Relaxed point defects in ScSiTe3 (P-1)

Each is one defect in a periodic cell, named by the atoms that it adds and removes. Nearby atoms may have rearranged, and its site needn't be the most stable one. Unless it was free, the lattice is the bulk crystal's, which may come from another functional.

One interstitial Si atom (Sc10Si11Te30, charge +1, atomic moments summing to 0.6 μB), loosely relaxed in r2SCAN+rVV10:
51
Lattice="7.6601 4.5526 6.7973 10.2884 -6.4193 -0.0184 7.4675 8.2831 -6.7424" pbc="T T T"
Te 17.092 0.868 -5.176
Te 10.323 5.078 -5.145
Te 13.777 3.081 -5.032
Si 11.895 0.024 -3.839
Si 8.738 6.461 -3.768
Si 15.858 6.408 -3.629
Sc 9.064 3.065 -3.381
Sc 5.548 5.256 -3.423
Sc 16.169 2.991 -3.327
Sc 12.646 5.177 -3.328
Si 13.017 1.835 -2.958
Si 9.88 8.298 -2.963
Te 11.314 -1.244 -1.698
Te 7.953 5.226 -1.706
Te 14.955 1.007 -1.583
Te 7.74 1.138 -1.571
Te 11.421 3.19 -1.565
Te 4.288 3.265 -1.63
Te 18.58 3.258 -1.603
Te 15.067 5.15 -1.616
Te 22.262 5.229 -1.649
Te 11.843 7.474 -1.612
Te 15.433 9.699 -1.557
Te 18.97 7.472 -1.537
Si 8.68 -1.297 -0.248
Te 9.979 -3.22 1.644
Te 6.474 -1.045 1.626
Te 13.645 -0.995 1.635
Te 6.84 3.233 1.615
Te 21.126 3.202 1.569
Te 10.479 5.36 1.569
Te 10.286 1.169 1.719
Te 3.187 1.261 1.712
Te 14.048 3.176 1.691
Te 17.561 5.369 1.675
Te 14.323 7.656 1.692
Te 17.451 1.273 1.754
Si 15.57 -1.816 3.025
Si 12.41 4.568 2.981
Sc 19.912 1.156 3.344
Sc 12.402 -3.007 3.393
Sc 5.596 1.248 3.402
Sc 12.685 1.201 3.387
Sc 9.217 3.394 3.368
Sc 16.376 3.408 3.58
Si 16.792 -0.014 3.8
Si 13.492 6.459 3.752
Si 9.538 -0.009 3.856
Te 11.632 3.35 5.068
Te 8.41 5.597 5.209
Te 15.069 1.18 5.268

One interstitial Si atom (Sc10Si11Te30, charge +3, atomic moments summing to 0.6 μB), relaxed in r2SCAN+rVV10:
51
Lattice="7.6601 4.5526 6.7973 10.2884 -6.4193 -0.0184 7.4675 8.2831 -6.7424" pbc="T T T"
Te 10.314 5.029 -5.162
Te 6.838 7.263 -5.188
Te 13.801 3.123 -5.042
Si 11.874 0.064 -3.824
Si 8.793 6.377 -3.726
Si 15.702 6.504 -3.601
Sc 9.053 3.014 -3.35
Sc 16.121 3.095 -3.275
Sc 12.624 5.217 -3.339
Sc 5.473 5.102 -3.235
Sc 13.223 9.418 -3.231
Si 13.006 1.881 -2.968
Si 9.837 8.256 -2.882
Te 11.141 -1.187 -1.742
Te 7.947 5.206 -1.669
Te 22.275 5.168 -1.699
Te 7.815 1.015 -1.581
Te 14.968 1.035 -1.616
Te 4.265 3.166 -1.553
Te 11.414 3.223 -1.561
Te 18.556 3.268 -1.596
Te 15.034 5.202 -1.581
Te 18.989 7.445 -1.53
Te 11.795 7.462 -1.54
Te 15.517 9.654 -1.506
Si 10.92 -5.32 0.736
Te 9.973 -3.03 1.629
Te 13.635 -1.055 1.578
Te 6.416 -1.032 1.611
Te 6.831 3.098 1.61
Te 13.984 3.179 1.607
Te 21.191 3.282 1.599
Te 10.419 5.379 1.641
Te 17.582 5.402 1.603
Te 10.35 1.093 1.673
Te 3.108 1.16 1.671
Te 17.465 1.236 1.691
Te 14.275 7.664 1.763
Si 15.565 -1.901 2.954
Si 12.398 4.558 2.979
Sc 19.934 1.338 3.303
Sc 9.294 3.202 3.287
Sc 12.401 -2.961 3.419
Sc 12.788 1.169 3.391
Sc 16.36 3.4 3.382
Si 16.603 0.014 3.719
Si 9.605 -0.04 3.814
Si 13.541 6.375 3.831
Te 8.429 5.545 4.925
Te 11.652 3.298 5.052
Te 15.133 1.356 5.206

One interstitial Si atom (Sc10Si11Te30, charge -1, atomic moments summing to 0.5 μB), loosely relaxed in r2SCAN+rVV10:
51
Lattice="7.6601 4.5526 6.7973 10.2884 -6.4193 -0.0184 7.4675 8.2831 -6.7424" pbc="T T T"
Te 10.337 5.057 -5.123
Te 6.719 7.058 -5.067
Te 13.744 3.014 -5.016
Si 15.944 6.713 -3.911
Si 11.784 -0.038 -3.781
Si 8.753 6.429 -3.733
Sc 12.762 5.257 -3.384
Sc 16.133 2.881 -3.258
Sc 9.086 3.076 -3.328
Sc 5.519 5.189 -3.266
Sc 13.089 9.515 -3.29
Si 12.934 1.797 -2.952
Si 9.896 8.293 -2.965
Te 15.268 5.312 -1.859
Te 22.134 5.243 -1.735
Te 18.584 3.244 -1.61
Te 11.462 3.282 -1.566
Te 7.996 5.225 -1.634
Te 11.834 7.465 -1.574
Te 18.906 7.498 -1.636
Te 11.049 -1.198 -1.509
Te 14.838 0.964 -1.51
Te 7.852 1.074 -1.548
Te 4.281 3.202 -1.525
Te 15.413 9.897 -1.46
Te 10.072 -4.274 1.345
Si 10.262 -1.809 1.355
Te 6.392 -0.951 1.579
Te 13.644 -0.976 1.606
Te 6.851 3.237 1.629
Te 17.563 5.431 1.615
Te 10.531 5.501 1.643
Te 3.289 1.191 1.719
Te 17.458 1.289 1.736
Te 21.131 3.221 1.654
Te 14.028 3.259 1.661
Te 10.329 1.388 1.753
Te 14.306 7.64 1.804
Si 15.547 -1.818 2.993
Si 12.42 4.602 3.035
Sc 12.159 -3.027 3.145
Sc 12.748 1.238 3.424
Sc 19.856 1.295 3.448
Sc 9.236 3.487 3.359
Sc 16.422 3.43 3.453
Si 16.686 0.018 3.786
Si 9.457 0.216 3.885
Si 13.555 6.413 3.881
Te 11.644 3.382 5.106
Te 8.381 5.598 5.084
Te 15.115 1.379 5.199

One interstitial Si atom (Sc10Si11Te30, charge -3, atomic moments summing to 0.5 μB), loosely relaxed in r2SCAN+rVV10:
51
Lattice="7.6601 4.5526 6.7973 10.2884 -6.4193 -0.0184 7.4675 8.2831 -6.7424" pbc="T T T"
Te 10.334 5.052 -5.256
Te 13.885 2.964 -5.143
Te 6.814 7.211 -5.143
Si 8.777 6.388 -3.812
Sc 12.786 5.211 -3.555
Si 16.011 6.491 -3.622
Sc 9.065 2.98 -3.502
Sc 5.547 5.188 -3.379
Sc 16.175 2.909 -3.295
Sc 19.834 5.231 -3.29
Sc 13.124 9.426 -3.298
Si 12.942 1.635 -3.188
Si 9.906 8.208 -2.976
Te 11.502 3.235 -1.912
Te 8.029 5.143 -1.747
Te 15.055 5.106 -1.688
Te 14.837 0.945 -1.632
Te 7.861 1.096 -1.614
Te 18.597 3.098 -1.567
Te 22.278 5.133 -1.629
Te 11.832 7.32 -1.635
Te 4.333 3.288 -1.514
Te 15.387 9.493 -1.499
Te 19.005 7.27 -1.41
Te 11.055 -0.983 -1.266
Te 10.339 2.157 1.142
Si 10.579 -0.317 1.437
Te 17.562 5.363 1.533
Te 6.64 -1 1.621
Te 21.226 3.125 1.585
Te 9.973 -3.376 1.734
Te 13.65 -1.098 1.688
Te 6.907 3.161 1.72
Te 14.244 7.561 1.738
Te 3.221 1.214 1.751
Te 17.453 1.189 1.806
Te 14.011 3.223 1.752
Te 10.415 5.566 1.905
Si 19.389 4.292 2.954
Si 15.62 -1.883 3.08
Si 12.367 4.543 3.102
Sc 12.318 1.055 3.249
Sc 9.277 3.17 3.53
Sc 16.539 3.408 3.505
Sc 19.807 1.473 3.584
Si 9.798 0.057 3.823
Si 16.697 -0.016 3.916
Si 13.508 6.391 3.875
Te 15.007 1.363 5.114
Te 11.672 3.273 5.181
Te 18.655 -0.801 5.257

One interstitial Te atom (Sc10Si10Te31, charge +2), loosely relaxed in r2SCAN+rVV10:
51
Lattice="7.6601 4.5526 6.7973 10.2884 -6.4193 -0.0184 7.4675 8.2831 -6.7424" pbc="T T T"
Te 16.234 3.416 -5.738
Te 13.441 3.065 -5.112
Te 10.309 5.055 -5.101
Te 6.798 6.923 -5.042
Si 11.841 0.038 -3.855
Si 15.83 6.587 -3.75
Si 8.797 6.367 -3.602
Sc 9.047 3.013 -3.315
Sc 12.623 5.314 -3.298
Sc 13.055 9.497 -3.312
Sc 5.484 5.052 -3.242
Sc 16.244 2.636 -3.037
Si 12.952 1.818 -2.887
Si 9.894 8.281 -2.916
Te 11.079 -1.159 -1.77
Te 15.179 5.098 -1.826
Te 7.833 1.002 -1.574
Te 18.62 3.304 -1.586
Te 7.954 5.155 -1.572
Te 22.256 5.26 -1.641
Te 18.934 7.506 -1.586
Te 14.787 0.842 -1.465
Te 4.251 3.122 -1.52
Te 11.422 3.258 -1.531
Te 11.821 7.496 -1.497
Te 15.394 9.737 -1.501
Te 10.2 -2.489 1.412
Te 6.39 -1.002 1.62
Te 13.645 -0.992 1.625
Te 6.844 3.201 1.637
Te 13.954 3.221 1.578
Te 21.149 3.221 1.639
Te 17.579 5.448 1.569
Te 3.144 1.235 1.749
Te 17.47 1.249 1.69
Te 10.275 1.29 1.73
Te 10.429 5.413 1.661
Te 14.291 7.587 1.788
Si 15.583 -1.82 3.003
Si 12.378 4.562 3.004
Sc 16.349 3.441 3.308
Sc 12.449 -2.956 3.403
Sc 12.701 1.243 3.373
Sc 19.872 1.239 3.389
Sc 9.19 3.417 3.431
Si 16.688 0.055 3.775
Si 9.505 0.107 3.851
Si 13.534 6.352 3.869
Te 15.071 1.479 5.083
Te 11.61 3.34 5.092
Te 18.636 -0.75 5.196

One interstitial Te atom (Sc10Si10Te31, charge +4), loosely relaxed in r2SCAN+rVV10:
51
Lattice="7.6601 4.5526 6.7973 10.2884 -6.4193 -0.0184 7.4675 8.2831 -6.7424" pbc="T T T"
Te 17.167 1.021 -5.167
Te 10.422 5.297 -5.177
Te 13.762 3.039 -4.938
Si 8.777 6.563 -3.736
Si 11.846 -0.048 -3.586
Si 15.95 6.414 -3.615
Sc 9.203 3.387 -3.502
Sc 5.732 5.48 -3.491
Sc 16.186 3.079 -3.226
Sc 12.702 5.199 -3.24
Sc 19.731 5.278 -3.17
Sc 12.994 9.405 -3.232
Si 13.006 1.821 -2.865
Si 9.854 8.316 -2.712
Te 7.896 1.062 -2.028
Te 4.368 3.227 -1.971
Te 11.007 -1.418 -1.655
Te 7.982 5.248 -1.693
Te 22.22 5.149 -1.575
Te 15.097 5.222 -1.553
Te 15.422 9.742 -1.572
Te 14.974 0.968 -1.543
Te 11.382 3.222 -1.54
Te 18.536 3.266 -1.378
Te 11.844 7.465 -1.447
Te 18.952 7.538 -1.396
Te 5.655 1.34 -0.112
Te 13.982 3 1.511
Te 10.355 5.312 1.52
Te 14.483 7.915 1.479
Te 13.501 -1.126 1.617
Te 17.364 1.023 1.643
Te 6.84 3.356 1.61
Te 9.986 -3.254 1.707
Te 6.519 -1.113 1.715
Te 10.31 1.194 1.784
Te 21.118 3.081 1.844
Te 3.036 1.278 1.887
Te 17.454 5.347 1.922
Si 12.424 4.531 2.723
Si 15.361 -1.914 3.062
Si 13.601 6.458 3.265
Sc 19.663 1.001 3.365
Sc 12.744 1.081 3.421
Sc 16.285 3.026 3.362
Sc 9.305 3.355 3.439
Si 16.644 -0.139 3.813
Si 9.568 0.008 3.903
Te 11.797 3.506 4.995
Te 15.081 1.242 5.247
Te 8.304 5.495 5.224

One interstitial Te atom (Sc10Si10Te31, charge -2), loosely relaxed in r2SCAN+rVV10:
51
Lattice="7.6601 4.5526 6.7973 10.2884 -6.4193 -0.0184 7.4675 8.2831 -6.7424" pbc="T T T"
Te 15.139 3.631 -5.536
Te 10.319 5.067 -5.027
Te 17.137 0.835 -4.917
Si 15.866 6.497 -3.829
Sc 12.977 4.718 -3.652
Si 12.031 0.186 -3.619
Si 8.795 6.416 -3.565
Sc 19.889 5.262 -3.253
Sc 13.064 9.41 -3.335
Sc 9.121 3.087 -3.231
Sc 5.596 5.247 -3.185
Sc 16.056 2.851 -3.015
Si 13.246 2.043 -2.868
Si 9.943 8.264 -2.784
Te 11.116 -1.197 -1.665
Te 22.336 5.225 -1.675
Te 15.179 5.33 -1.692
Te 18.852 7.599 -1.744
Te 7.802 0.996 -1.554
Te 11.965 7.395 -1.599
Te 15.459 9.755 -1.627
Te 4.297 3.156 -1.52
Te 11.445 3.247 -1.526
Te 18.634 3.287 -1.475
Te 8.023 5.172 -1.507
Te 14.973 0.82 -1.305
Te 20.327 7.112 1.114
Te 10.281 1.376 1.536
Te 14.018 3.302 1.543
Te 6.414 -1.059 1.561
Te 13.629 -1.062 1.618
Te 6.85 3.2 1.604
Te 10.49 5.503 1.641
Te 10.223 -2.981 1.66
Te 17.531 1.271 1.715
Te 3.137 1.188 1.811
Te 21.19 3.239 1.783
Te 17.62 5.406 1.78
Te 14.36 7.706 1.844
Si 15.585 -1.832 2.975
Si 12.429 4.62 2.971
Sc 12.655 1.231 3.224
Sc 9.215 3.471 3.344
Sc 16.369 3.391 3.396
Sc 19.891 1.247 3.479
Si 9.475 0.131 3.586
Si 16.702 0.031 3.745
Si 13.566 6.413 3.852
Te 14.997 1.436 4.945
Te 11.631 3.342 5.009
Te 18.588 -0.791 5.204

One interstitial Te atom (Sc10Si10Te31, charge -4), loosely relaxed in r2SCAN+rVV10:
51
Lattice="7.6601 4.5526 6.7973 10.2884 -6.4193 -0.0184 7.4675 8.2831 -6.7424" pbc="T T T"
Te 13.825 3.165 -5.013
Te 6.906 7.244 -5.009
Te 10.249 5.048 -4.92
Te 10.299 8.974 -4.599
Si 11.912 0.041 -3.879
Si 15.947 6.512 -3.754
Sc 5.531 5.184 -3.555
Si 8.592 6.195 -3.382
Sc 9.007 2.958 -3.296
Sc 16.237 3.062 -3.289
Sc 12.705 5.302 -3.285
Si 13.024 1.855 -3.016
Si 9.686 7.964 -2.44
Te 4.164 3.125 -2.211
Te 11.173 -1.26 -1.866
Te 7.669 0.926 -1.686
Te 14.927 0.938 -1.664
Te 22.28 5.245 -1.716
Te 15.159 5.257 -1.672
Te 11.446 3.173 -1.569
Te 18.996 7.508 -1.578
Te 15.419 9.706 -1.633
Te 7.631 4.813 -1.512
Te 11.95 7.482 -1.482
Te 18.494 3.287 -1.45
Te 4.309 3.011 0.895
Te 21.128 3.308 1.439
Te 10.483 5.512 1.382
Te 14.161 3.257 1.464
Te 10.006 -3.241 1.624
Te 6.485 -1.049 1.624
Te 17.314 1.175 1.59
Te 17.617 5.456 1.619
Te 14.424 7.584 1.615
Te 10.356 1.272 1.745
Te 13.468 -0.47 1.915
Te 7.411 3.362 1.918
Si 15.494 -1.901 2.796
Si 12.256 4.325 2.798
Sc 12.605 -3.006 3.109
Sc 19.733 1.12 3.078
Sc 5.517 1.421 3.094
Sc 16.345 3.355 3.313
Si 13.486 6.153 3.499
Sc 12.676 1.69 3.585
Sc 9.702 3.522 3.566
Si 16.627 -0.073 3.726
Si 9.604 0.068 3.838
Te 18.66 -0.712 5.09
Te 15.185 1.427 5.162
Te 11.66 3.477 5.637

One interstitial Te atom (Sc10Si10Te31, charge +1, atomic moments summing to 0.6 μB), loosely relaxed in r2SCAN+rVV10:
51
Lattice="7.6601 4.5526 6.7973 10.2884 -6.4193 -0.0184 7.4675 8.2831 -6.7424" pbc="T T T"
Te 16.864 3.527 -5.652
Te 10.285 5.048 -5.095
Te 6.667 6.939 -5.086
Te 13.588 3.023 -4.944
Si 8.705 6.401 -3.699
Si 15.812 6.625 -3.665
Sc 9.011 3.021 -3.322
Sc 5.429 5.089 -3.269
Sc 12.605 5.235 -3.29
Sc 13.03 9.478 -3.3
Sc 15.954 2.766 -3.128
Si 9.789 8.315 -2.968
Si 12.84 1.778 -2.883
Te 11.086 -1.273 -1.78
Te 18.478 3.329 -1.684
Te 15.122 5.198 -1.712
Te 7.809 0.984 -1.572
Te 4.241 3.104 -1.575
Te 7.9 5.191 -1.635
Te 22.282 5.262 -1.611
Te 11.715 7.491 -1.557
Te 14.723 0.822 -1.48
Te 11.351 3.225 -1.501
Te 18.943 7.543 -1.499
Te 15.391 9.813 -1.494
Te 10.274 -2.24 1.52
Te 6.844 3.151 1.614
Te 13.982 3.168 1.598
Te 21.102 3.238 1.582
Te 10.499 5.384 1.56
Te 17.509 5.404 1.597
Te 6.391 -1.034 1.654
Te 13.731 -0.975 1.67
Te 17.444 1.222 1.66
Te 10.338 1.25 1.765
Te 3.132 1.305 1.753
Te 14.266 7.596 1.769
Si 19.439 4.54 2.944
Si 15.639 -1.855 3.027
Si 12.396 4.54 2.976
Sc 19.891 1.194 3.282
Sc 9.232 3.399 3.346
Sc 12.764 1.229 3.443
Sc 16.346 3.375 3.361
Sc 12.463 -2.897 3.454
Si 16.757 0.011 3.771
Si 13.537 6.34 3.836
Si 9.508 0.139 3.926
Te 8.499 5.607 5.048
Te 11.636 3.355 5.088
Te 15.148 1.369 5.169

One interstitial Te atom (Sc10Si10Te31, charge +3, atomic moments summing to 0.6 μB), loosely relaxed in r2SCAN+rVV10:
51
Lattice="7.6601 4.5526 6.7973 10.2884 -6.4193 -0.0184 7.4675 8.2831 -6.7424" pbc="T T T"
Te 17.188 1.003 -5.168
Te 10.428 5.269 -5.175
Te 13.779 3.073 -4.959
Si 11.858 -0.034 -3.652
Si 8.787 6.533 -3.73
Si 15.943 6.428 -3.613
Sc 9.208 3.33 -3.519
Sc 5.717 5.45 -3.51
Sc 16.197 3.08 -3.248
Sc 12.702 5.213 -3.244
Sc 19.748 5.269 -3.181
Sc 13.034 9.484 -3.155
Si 13.013 1.823 -2.906
Si 9.879 8.295 -2.735
Te 7.874 1.025 -2.044
Te 4.366 3.195 -1.943
Te 11.019 -1.375 -1.699
Te 7.974 5.206 -1.704
Te 14.973 0.966 -1.571
Te 11.391 3.203 -1.558
Te 15.1 5.204 -1.563
Te 22.175 5.179 -1.491
Te 15.458 9.725 -1.496
Te 18.542 3.237 -1.409
Te 11.843 7.448 -1.436
Te 18.962 7.525 -1.433
Te 5.679 1.287 -0.204
Te 13.968 3.011 1.477
Te 10.346 5.307 1.524
Te 14.467 7.865 1.484
Te 13.557 -1.145 1.638
Te 9.986 -3.228 1.698
Te 17.337 0.993 1.675
Te 6.501 -1.046 1.771
Te 10.253 1.178 1.752
Te 21.12 3.096 1.784
Te 6.834 3.369 1.832
Te 17.511 5.355 1.817
Te 3.102 1.276 1.899
Si 12.387 4.488 2.734
Si 15.391 -1.845 3.187
Sc 19.673 1.014 3.349
Sc 16.288 3.077 3.308
Si 13.571 6.414 3.271
Sc 12.715 1.079 3.363
Sc 9.252 3.361 3.443
Si 16.635 -0.054 3.919
Si 9.563 0.02 3.9
Te 11.721 3.383 4.939
Te 15.045 1.376 5.253
Te 8.331 5.554 5.267

One interstitial Te atom (Sc10Si10Te31, charge -1, atomic moments summing to 0.6 μB), loosely relaxed in r2SCAN+rVV10:
51
Lattice="7.6601 4.5526 6.7973 10.2884 -6.4193 -0.0184 7.4675 8.2831 -6.7424" pbc="T T T"
Te 15.132 3.708 -5.514
Te 10.305 5.075 -5.056
Te 17.147 0.852 -4.977
Si 15.888 6.504 -3.735
Si 11.917 0.066 -3.607
Sc 12.921 4.826 -3.626
Si 8.785 6.433 -3.607
Sc 9.072 3.085 -3.267
Sc 19.955 5.244 -3.255
Sc 5.578 5.255 -3.254
Sc 13.098 9.425 -3.317
Sc 16.228 2.935 -3.079
Si 13.07 1.969 -2.914
Si 9.975 8.252 -2.824
Te 22.364 5.237 -1.66
Te 15.159 5.266 -1.656
Te 18.946 7.567 -1.704
Te 11.053 -1.253 -1.634
Te 7.798 1.009 -1.577
Te 11.978 7.354 -1.625
Te 15.469 9.761 -1.554
Te 4.3 3.188 -1.534
Te 11.41 3.265 -1.53
Te 18.711 3.272 -1.462
Te 7.989 5.198 -1.55
Te 14.925 0.938 -1.449
Te 20.364 7.079 1.234
Te 13.995 3.299 1.528
Te 6.49 -1.016 1.594
Te 13.654 -1.047 1.592
Te 10.262 1.316 1.611
Te 6.867 3.195 1.614
Te 10.467 5.478 1.641
Te 10.231 -2.989 1.73
Te 17.524 1.262 1.697
Te 17.583 5.393 1.739
Te 3.183 1.197 1.793
Te 21.145 3.219 1.768
Te 14.33 7.706 1.807
Si 15.599 -1.828 2.967
Si 12.418 4.621 2.969
Sc 12.689 1.243 3.222
Sc 16.346 3.389 3.366
Sc 9.219 3.46 3.377
Sc 19.877 1.211 3.478
Si 16.712 0.032 3.742
Si 9.505 0.118 3.717
Si 13.551 6.426 3.837
Te 15.011 1.444 4.94
Te 11.655 3.345 5.022
Te 18.583 -0.794 5.219

Sc in place of one Si atom (Sc11Si9Te30, charge +1), loosely relaxed in r2SCAN+rVV10:
50
Lattice="7.6601 4.5526 6.7973 10.2884 -6.4193 -0.0184 7.4675 8.2831 -6.7424" pbc="T T T"
Te 17.031 0.82 -5.152
Te 13.774 3.047 -5.072
Te 10.301 5.038 -5.143
Si 11.874 0.001 -3.771
Si 8.699 6.422 -3.786
Sc 16.16 6.992 -3.501
Sc 9.061 3.023 -3.364
Sc 16.189 3.131 -3.393
Sc 5.536 5.231 -3.355
Sc 12.764 5.246 -3.402
Si 13.022 1.844 -2.976
Si 9.849 8.26 -2.985
Te 22.198 5.102 -1.784
Te 11.105 -1.24 -1.682
Te 7.965 5.182 -1.697
Te 7.824 0.98 -1.578
Te 14.969 1.047 -1.607
Te 4.266 3.167 -1.577
Te 11.437 3.23 -1.612
Te 18.57 3.241 -1.625
Te 15.09 5.188 -1.642
Te 11.819 7.453 -1.633
Te 15.327 9.503 -1.602
Te 18.926 7.341 -1.546
Te 13.621 -1.073 1.527
Te 6.463 -1.035 1.546
Te 6.79 3.19 1.519
Te 9.975 -3.175 1.583
Te 3.091 1.126 1.603
Te 13.972 3.129 1.609
Te 21.111 3.161 1.643
Te 10.456 5.361 1.598
Te 17.583 5.353 1.635
Te 17.456 1.202 1.718
Te 10.268 1.119 1.849
Te 14.244 7.535 1.798
Si 15.526 -1.888 2.97
Si 12.364 4.475 2.976
Sc 12.282 -3.146 3.205
Sc 5.494 1.07 3.197
Sc 13.008 1.054 3.343
Sc 9.009 3.534 3.279
Sc 19.874 1.191 3.412
Sc 16.383 3.369 3.402
Si 16.681 -0.055 3.769
Si 13.501 6.306 3.881
Si 10.204 1.019 4.343
Te 11.558 3.201 5.122
Te 15.151 1.32 5.229
Te 8.318 5.558 5.204

Sc in place of one Si atom (Sc11Si9Te30, charge +3), relaxed in r2SCAN+rVV10:
50
Lattice="7.6601 4.5526 6.7973 10.2884 -6.4193 -0.0184 7.4675 8.2831 -6.7424" pbc="T T T"
Te 10.186 5.027 -5.188
Te 13.96 3.279 -5.099
Te 6.755 7.169 -5.143
Si 11.97 0.118 -3.83
Si 8.669 6.389 -3.716
Sc 12.506 5.389 -3.517
Sc 16.409 2.974 -3.396
Sc 9.065 3.043 -3.306
Sc 5.532 5.2 -3.305
Sc 13.074 9.532 -3.238
Sc 19.938 5.318 -3.126
Si 13.13 1.978 -2.989
Si 9.809 8.234 -2.934
Si 16.787 7.856 -2.492
Te 15.398 5.674 -2.393
Te 11.227 -1.118 -1.732
Te 15.042 1.16 -1.58
Te 4.261 3.204 -1.555
Te 11.565 3.375 -1.623
Te 7.958 5.189 -1.618
Te 11.8 7.484 -1.579
Te 7.833 1.045 -1.544
Te 18.627 3.24 -1.489
Te 22.322 5.212 -1.542
Te 15.354 9.63 -1.448
Te 18.98 7.413 -1.335
Sc 8.145 -2.199 1.434
Te 5.791 -0.715 1.358
Te 10.641 -3.681 1.54
Te 3.001 1.175 1.629
Te 6.73 3.197 1.632
Te 21.159 3.193 1.633
Te 10.423 5.277 1.617
Te 13.61 -1.049 1.71
Te 13.944 3.062 1.726
Te 17.601 5.412 1.663
Te 17.432 1.236 1.795
Te 14.281 7.571 1.813
Te 9.891 0.445 1.927
Si 12.354 4.501 3.033
Si 15.558 -1.812 3.105
Sc 9.106 3.26 3.317
Sc 19.899 1.185 3.391
Sc 16.408 3.451 3.443
Sc 12.68 1.083 3.48
Si 16.748 0.008 3.887
Si 13.5 6.34 3.885
Te 11.446 3.18 5.005
Te 8.404 5.501 5.159
Te 15.145 1.415 5.317

Sc in place of one Si atom (Sc11Si9Te30, charge -1), loosely relaxed in r2SCAN+rVV10:
50
Lattice="7.6601 4.5526 6.7973 10.2884 -6.4193 -0.0184 7.4675 8.2831 -6.7424" pbc="T T T"
Te 17.064 0.844 -5.111
Te 13.811 3.088 -5.058
Te 10.288 5.072 -5.122
Si 11.884 0.035 -3.795
Si 8.728 6.46 -3.733
Sc 9.07 3.057 -3.367
Sc 16.225 3.126 -3.366
Sc 5.545 5.252 -3.363
Sc 12.733 5.284 -3.402
Sc 19.775 5.246 -3.328
Sc 13.071 9.395 -3.334
Si 13.03 1.873 -2.985
Si 9.874 8.29 -2.902
Si 17.03 8.18 -2.463
Te 15.168 5.336 -1.869
Te 11.118 -1.238 -1.744
Te 7.959 5.195 -1.671
Te 22.267 5.188 -1.673
Te 7.811 1.018 -1.631
Te 14.959 1.057 -1.602
Te 4.284 3.205 -1.619
Te 11.448 3.247 -1.612
Te 18.565 3.24 -1.539
Te 11.817 7.436 -1.542
Te 19.174 7.509 -1.366
Te 15.402 9.783 -1.425
Te 6.093 -0.953 1.426
Te 10.213 -3.485 1.474
Te 13.598 -1.044 1.645
Te 13.956 3.15 1.608
Te 6.832 3.156 1.629
Te 21.13 3.203 1.624
Te 10.439 5.321 1.591
Te 17.594 5.392 1.623
Te 17.445 1.203 1.687
Te 14.306 7.645 1.737
Te 3.177 1.259 1.799
Te 10.204 0.988 1.88
Sc 8.554 -1.558 2.461
Si 15.551 -1.873 2.999
Si 12.39 4.553 2.967
Sc 19.874 1.148 3.354
Sc 12.716 1.153 3.441
Sc 9.194 3.289 3.398
Sc 16.345 3.361 3.365
Si 16.702 -0.028 3.773
Si 13.529 6.389 3.786
Te 11.616 3.344 5.043
Te 8.368 5.562 5.126
Te 15.144 1.362 5.17

Sc in place of one Si atom (Sc11Si9Te30, charge +2, atomic moments summing to 0.7 μB), loosely relaxed in r2SCAN+rVV10:
50
Lattice="7.6601 4.5526 6.7973 10.2884 -6.4193 -0.0184 7.4675 8.2831 -6.7424" pbc="T T T"
Te 10.206 5.027 -5.195
Te 13.921 3.252 -5.102
Te 6.772 7.191 -5.146
Si 11.956 0.114 -3.819
Si 8.702 6.419 -3.736
Sc 12.536 5.412 -3.517
Sc 16.425 3.027 -3.433
Sc 9.067 3.053 -3.317
Sc 5.538 5.227 -3.314
Sc 13.033 9.506 -3.264
Sc 19.915 5.248 -3.222
Si 13.115 1.976 -2.992
Si 9.862 8.25 -2.935
Si 16.765 7.845 -2.494
Te 15.367 5.654 -2.308
Te 11.213 -1.127 -1.726
Te 7.834 1.054 -1.552
Te 15.044 1.182 -1.601
Te 4.269 3.217 -1.56
Te 11.553 3.374 -1.628
Te 7.97 5.208 -1.642
Te 22.288 5.212 -1.559
Te 18.616 3.223 -1.515
Te 11.813 7.458 -1.545
Te 18.97 7.367 -1.378
Te 15.34 9.614 -1.447
Te 5.866 -0.741 1.356
Te 10.531 -3.585 1.463
Sc 8.12 -2.278 1.487
Te 21.15 3.195 1.641
Te 10.42 5.27 1.635
Te 13.624 -1.042 1.697
Te 3.145 1.218 1.725
Te 13.936 3.067 1.725
Te 6.76 3.204 1.65
Te 17.591 5.403 1.663
Te 17.422 1.228 1.807
Te 14.278 7.583 1.806
Te 9.902 0.517 1.956
Si 12.356 4.505 3.044
Si 15.558 -1.82 3.104
Sc 9.119 3.223 3.344
Sc 19.891 1.172 3.401
Sc 16.393 3.44 3.446
Sc 12.645 1.066 3.472
Si 16.746 -0.007 3.909
Si 13.502 6.351 3.877
Te 11.476 3.197 5.032
Te 8.414 5.497 5.178
Te 15.124 1.403 5.305

Sc in place of one Te atom (Sc11Si10Te29, charge +1, atomic moments summing to 1.3 μB), relaxed in r2SCAN+rVV10:
50
Lattice="7.6601 4.5526 6.7973 10.2884 -6.4193 -0.0184 7.4675 8.2831 -6.7424" pbc="T T T"
Te 10.308 5.131 -5.158
Te 17.039 0.933 -5.088
Te 13.797 3.082 -5.093
Si 16.063 6.008 -4.038
Si 11.926 0.107 -3.772
Si 8.763 6.515 -3.752
Sc 9.08 3.133 -3.353
Sc 12.744 5.324 -3.407
Sc 5.535 5.266 -3.311
Sc 19.964 5.27 -3.256
Sc 16.119 3.054 -3.064
Si 13.082 1.905 -2.884
Si 9.888 8.347 -2.939
Te 11.146 -1.134 -1.696
Te 22.37 5.198 -1.683
Te 7.981 5.286 -1.679
Te 15.115 5.322 -1.69
Te 15.472 9.433 -1.695
Te 7.855 1.1 -1.577
Te 11.473 3.324 -1.599
Te 18.611 3.316 -1.558
Te 18.937 7.441 -1.574
Te 11.823 7.489 -1.59
Te 14.909 0.969 -1.45
Te 4.307 3.261 -1.55
Sc 9.109 -4.398 0.808
Te 6.563 -1.051 1.56
Te 13.578 -1.016 1.636
Te 6.876 3.223 1.605
Te 17.645 5.477 1.645
Te 10.351 1.208 1.709
Te 3.128 1.292 1.706
Te 17.495 1.298 1.724
Te 13.995 3.208 1.709
Te 21.151 3.25 1.651
Te 10.436 5.4 1.722
Te 14.298 7.691 1.776
Si 15.57 -1.839 2.959
Si 12.403 4.597 3.075
Sc 5.637 1.124 3.321
Sc 19.911 1.273 3.426
Sc 9.216 3.293 3.434
Sc 16.409 3.497 3.4
Sc 12.688 1.191 3.456
Si 9.538 -0.296 3.607
Si 16.688 0.031 3.738
Si 13.553 6.442 3.856
Te 11.615 3.34 5.129
Te 18.59 -0.761 5.223
Te 15.17 1.4 5.237
